Relaxed structures from a DFT study of gaseous NbOBr3; name: tribromooxoniobium

They can include metastable forms and fragments. An ion may have rearranged or come apart. Learned potentials proposed many of the starting structures.

The neutral form of NbOBr3 (3 Br, 1 Nb and 1 O atoms, singlet), relaxed in ωB97X-D3(BJ):
5
pbc="F F F"
Nb 0.025 -0.105 0.006
O 0.421 -1.722 0.097
Br 0.147 0.55 -2.312
Br 1.619 1.121 1.339
Br -2.212 0.156 0.87

The cation of NbOBr3 (3 Br, 1 Nb and 1 O atoms, charge +1, doublet), relaxed in ωB97X-D3(BJ):
5
pbc="F F F"
Nb 0.256 -0.169 0.137
O 0.556 -1.791 0.098
Br -0.601 0.67 -2.038
Br 1.946 0.969 1.338
Br -2.158 0.321 0.465

The anion of NbOBr3 (3 Br, 1 Nb and 1 O atoms, charge -1, doublet), relaxed in ωB97X-D3(BJ):
5
pbc="F F F"
Nb 0.066 -0.225 -0.098
O 0.444 -1.854 0.166
Br 0.109 0.605 -2.491
Br 1.532 1.197 1.403
Br -2.151 0.278 1.02
